Relaxed structures: P3121 Te(10-10) on I4/mcm TlInSe2(110)

6 cells of Te(10-10) on 4 of TlInSe2(110), with [0001] along [1-13]; the film is strained by +0.9% and −2.6% in the plane and +1.7% along its normal. The learned potential PET-MAD placed the film on the substrate, for up to three pairs of terminations. DFT then relaxed up to 6 Å on each side of the interface, with the rest of the substrate held and the rest of the film rigid, and the same atoms of each slab alone.

The interface (In32Se64Te108Tl32), relaxed in r2SCAN+rVV10:
236
Lattice="0.4198 11.767 0 -13.3191 0 0 0 0 60.48" pbc="T T F"
Tl -10.678 4.356 7.008
Tl -4.019 4.356 7.008
Tl -7.139 10.24 7.008
Tl -0.479 10.24 7.008
Se -9.097 1.463 7.52
Se -2.438 1.463 7.52
Se -12.217 7.347 7.52
Se -5.557 7.347 7.52
In -10.068 0.064 9.489
In -3.409 0.064 9.489
In -8.151 2.87 9.493
In -1.492 2.87 9.493
Se -12.28 3.466 9.532
Se -5.62 3.466 9.532
Se -9.058 5.348 9.516
Se -2.399 5.348 9.516
In -6.529 5.948 9.489
In 0.131 5.948 9.489
In -11.271 8.753 9.493
In -4.611 8.753 9.493
Se -8.74 9.349 9.532
Se -2.08 9.349 9.532
Se -12.178 11.232 9.516
Se -5.519 11.232 9.516
Se -9.108 1.464 11.489
Se -2.449 1.464 11.489
Se -12.228 7.348 11.489
Se -5.569 7.348 11.489
Tl -12.434 1.471 12.385
Tl -5.775 1.471 12.385
Tl -10.664 4.413 12.385
Tl -4.005 4.413 12.385
Tl -8.895 7.354 12.385
Tl -2.235 7.354 12.385
Tl -7.125 10.296 12.385
Tl -0.465 10.296 12.385
Se -7.335 4.413 13.257
Se -0.675 4.413 13.257
Se -10.454 10.296 13.257
Se -3.795 10.296 13.257
In -9.989 0 15.238
In -3.33 0 15.238
Se -7.407 0.449 15.238
Se -0.747 0.449 15.238
Se -10.802 2.492 15.238
Se -4.143 2.492 15.238
In -8.22 2.942 15.238
In -1.56 2.942 15.238
In -6.45 5.883 15.238
In 0.21 5.883 15.238
Se -10.526 6.333 15.238
Se -3.867 6.333 15.238
Se -7.263 8.376 15.238
Se -0.603 8.376 15.238
In -11.339 8.825 15.238
In -4.68 8.825 15.238
Se -7.335 4.413 17.22
Se -0.675 4.413 17.22
Se -10.454 10.296 17.22
Se -3.795 10.296 17.22
Tl -12.434 1.471 18.091
Tl -5.775 1.471 18.091
Tl -10.664 4.413 18.091
Tl -4.005 4.413 18.091
Tl -8.895 7.354 18.091
Tl -2.235 7.354 18.091
Tl -7.125 10.296 18.091
Tl -0.465 10.296 18.091
Se -9.104 1.471 18.963
Se -2.445 1.471 18.963
Se -12.224 7.354 18.963
Se -5.565 7.354 18.963
In -9.989 0 20.945
In -3.33 0 20.945
In -8.22 2.942 20.945
In -1.56 2.942 20.945
Se -12.296 3.391 20.945
Se -5.637 3.391 20.945
Se -9.033 5.434 20.945
Se -2.373 5.434 20.945
In -6.45 5.883 20.945
In 0.21 5.883 20.945
In -11.339 8.825 20.945
In -4.68 8.825 20.945
Se -8.757 9.275 20.945
Se -2.097 9.275 20.945
Se -12.152 11.318 20.945
Se -5.493 11.318 20.945
Se -9.104 1.471 22.926
Se -2.445 1.471 22.926
Se -12.224 7.354 22.926
Se -5.565 7.354 22.926
Tl -12.434 1.471 23.798
Tl -5.775 1.471 23.798
Tl -10.664 4.413 23.798
Tl -4.005 4.413 23.798
Tl -8.895 7.354 23.798
Tl -2.235 7.354 23.798
Tl -7.125 10.296 23.798
Tl -0.465 10.296 23.798
Se -7.32 4.409 24.643
Se -0.653 4.414 24.677
Se -10.436 10.294 24.681
Se -3.764 10.309 24.656
Se -10.82 2.434 26.603
Se -4.157 2.408 26.62
In -1.6 2.927 26.607
In -8.285 2.998 26.629
In -6.406 5.848 26.63
Se -7.258 8.344 26.555
In -11.413 8.848 26.639
In -4.703 8.834 26.595
Se -0.726 0.464 26.734
In -13.032 5.809 26.704
Se -3.85 6.351 26.696
Se -0.636 8.278 26.675
In -9.494 11.719 26.677
In -2.853 11.689 26.7
Se -7.377 0.536 26.763
Se -10.496 6.393 26.751
Se -0.72 4.331 28.609
Se -7.441 4.506 28.603
Se -3.815 10.202 28.616
Se -10.542 10.32 28.619
Tl -5.733 1.995 29.236
Tl -8.726 7.775 29.199
Tl -12.306 1.658 29.268
Tl -2.298 7.474 29.25
Te -5.056 5.552 31.509
Te -9.243 11.465 31.542
Te -0.497 5.563 31.594
Te -0.461 11.343 31.58
Te -4.719 11.389 31.617
Te -9.546 5.439 31.671
Te -3.354 3.509 32.457
Te -11.985 9.38 32.532
Te -7.563 9.393 32.481
Te -12.185 3.48 32.608
Te -7.738 3.471 32.607
Te -3.074 9.342 32.658
Te -0.745 1.548 33.574
Te -5.13 1.581 33.627
Te -4.95 7.429 33.597
Te -9.379 7.462 33.599
Te -9.543 1.546 33.651
Te -0.436 7.454 33.666
Te -11.6 5.449 35.515
Te -7.173 5.437 35.517
Te -2.715 5.445 35.507
Te -11.396 11.325 35.507
Te -6.942 11.333 35.507
Te -2.524 11.324 35.523
Te -9.851 3.451 36.553
Te -5.412 3.451 36.553
Te -0.972 3.451 36.553
Te -9.642 9.334 36.553
Te -5.202 9.334 36.553
Te -0.762 9.334 36.553
Te -11.664 1.505 37.565
Te -7.224 1.505 37.565
Te -2.784 1.505 37.565
Te -11.454 7.388 37.565
Te -7.014 7.388 37.565
Te -2.575 7.388 37.565
Te -9.353 5.434 39.422
Te -4.913 5.434 39.422
Te -0.474 5.434 39.422
Te -9.143 11.318 39.422
Te -4.704 11.318 39.422
Te -0.264 11.318 39.422
Te -12.071 3.451 40.487
Te -7.632 3.451 40.487
Te -3.192 3.451 40.487
Te -11.861 9.334 40.487
Te -7.422 9.334 40.487
Te -2.982 9.334 40.487
Te -9.444 1.505 41.498
Te -5.004 1.505 41.498
Te -0.565 1.505 41.498
Te -9.234 7.388 41.498
Te -4.794 7.388 41.498
Te -0.355 7.388 41.498
Te -11.573 5.434 43.356
Te -7.133 5.434 43.356
Te -2.693 5.434 43.356
Te -11.363 11.318 43.356
Te -6.923 11.318 43.356
Te -2.484 11.318 43.356
Te -9.851 3.451 44.42
Te -5.412 3.451 44.42
Te -0.972 3.451 44.42
Te -9.642 9.334 44.42
Te -5.202 9.334 44.42
Te -0.762 9.334 44.42
Te -11.664 1.505 45.431
Te -7.224 1.505 45.431
Te -2.784 1.505 45.431
Te -11.454 7.388 45.431
Te -7.014 7.388 45.431
Te -2.575 7.388 45.431
Te -9.353 5.434 47.289
Te -4.913 5.434 47.289
Te -0.474 5.434 47.289
Te -9.143 11.318 47.289
Te -4.704 11.318 47.289
Te -0.264 11.318 47.289
Te -12.071 3.451 48.354
Te -7.632 3.451 48.354
Te -3.192 3.451 48.354
Te -11.861 9.334 48.354
Te -7.422 9.334 48.354
Te -2.982 9.334 48.354
Te -9.379 1.462 49.369
Te -4.939 1.462 49.369
Te -0.5 1.462 49.369
Te -9.169 7.345 49.369
Te -4.729 7.345 49.369
Te -0.29 7.345 49.369
Te -11.337 5.272 51.309
Te -6.897 5.272 51.309
Te -2.457 5.272 51.309
Te -11.127 11.155 51.309
Te -6.687 11.155 51.309
Te -2.247 11.155 51.309
Te -9.587 3.288 52.418
Te -5.147 3.288 52.418
Te -0.708 3.288 52.418
Te -9.377 9.171 52.418
Te -4.938 9.171 52.418
Te -0.498 9.171 52.418
Te -11.299 1.306 53.361
Te -6.859 1.306 53.361
Te -2.42 1.306 53.361
Te -11.089 7.189 53.361
Te -6.65 7.189 53.361
Te -2.21 7.189 53.361

The strained slab of P3121 Te(10-10) alone (Te108), relaxed in r2SCAN+rVV10:
108
Lattice="0.4198 11.767 0 -13.3191 0 0 0 0 35.84" pbc="T T F"
Te -9.483 5.519 7.045
Te -5.044 5.519 7.045
Te -0.604 5.519 7.045
Te -9.274 11.402 7.045
Te -4.834 11.402 7.045
Te -0.394 11.402 7.045
Te -12.22 3.505 7.993
Te -7.78 3.505 7.993
Te -3.341 3.505 7.993
Te -12.01 9.389 7.993
Te -7.571 9.389 7.993
Te -3.131 9.389 7.993
Te -9.564 1.56 9.066
Te -5.125 1.56 9.066
Te -0.685 1.56 9.066
Te -9.354 7.443 9.066
Te -4.915 7.443 9.066
Te -0.475 7.443 9.066
Te -11.552 5.394 10.991
Te -7.112 5.394 10.991
Te -2.673 5.394 10.991
Te -11.342 11.277 10.991
Te -6.902 11.277 10.991
Te -2.463 11.277 10.991
Te -9.799 3.393 12.031
Te -5.359 3.393 12.031
Te -0.919 3.393 12.031
Te -9.589 9.277 12.031
Te -5.149 9.277 12.031
Te -0.709 9.277 12.031
Te -11.611 1.448 13.042
Te -7.171 1.448 13.042
Te -2.731 1.448 13.042
Te -11.401 7.331 13.042
Te -6.961 7.331 13.042
Te -2.522 7.331 13.042
Te -9.3 5.377 14.9
Te -4.86 5.377 14.9
Te -0.421 5.377 14.9
Te -9.09 11.26 14.9
Te -4.65 11.26 14.9
Te -0.211 11.26 14.9
Te -12.018 3.393 15.964
Te -7.579 3.393 15.964
Te -3.139 3.393 15.964
Te -11.808 9.277 15.964
Te -7.369 9.277 15.964
Te -2.929 9.277 15.964
Te -9.391 1.448 16.975
Te -4.951 1.448 16.975
Te -0.512 1.448 16.975
Te -9.181 7.331 16.975
Te -4.741 7.331 16.975
Te -0.302 7.331 16.975
Te -11.52 5.377 18.833
Te -7.08 5.377 18.833
Te -2.64 5.377 18.833
Te -11.31 11.26 18.833
Te -6.87 11.26 18.833
Te -2.431 11.26 18.833
Te -9.799 3.393 19.897
Te -5.359 3.393 19.897
Te -0.919 3.393 19.897
Te -9.589 9.277 19.897
Te -5.149 9.277 19.897
Te -0.709 9.277 19.897
Te -11.611 1.448 20.909
Te -7.171 1.448 20.909
Te -2.731 1.448 20.909
Te -11.401 7.331 20.909
Te -6.961 7.331 20.909
Te -2.522 7.331 20.909
Te -9.3 5.377 22.766
Te -4.86 5.377 22.766
Te -0.421 5.377 22.766
Te -9.09 11.26 22.766
Te -4.65 11.26 22.766
Te -0.211 11.26 22.766
Te -12.018 3.393 23.831
Te -7.579 3.393 23.831
Te -3.139 3.393 23.831
Te -11.808 9.277 23.831
Te -7.369 9.277 23.831
Te -2.929 9.277 23.831
Te -9.326 1.405 24.846
Te -4.886 1.405 24.846
Te -0.447 1.405 24.846
Te -9.116 7.288 24.846
Te -4.676 7.288 24.846
Te -0.237 7.288 24.846
Te -11.284 5.215 26.786
Te -6.844 5.215 26.786
Te -2.404 5.215 26.786
Te -11.074 11.098 26.786
Te -6.634 11.098 26.786
Te -2.194 11.098 26.786
Te -9.534 3.23 27.895
Te -5.094 3.23 27.895
Te -0.655 3.23 27.895
Te -9.324 9.114 27.895
Te -4.885 9.114 27.895
Te -0.445 9.114 27.895
Te -11.246 1.249 28.838
Te -6.806 1.249 28.838
Te -2.367 1.249 28.838
Te -11.036 7.132 28.838
Te -6.597 7.132 28.838
Te -2.157 7.132 28.838
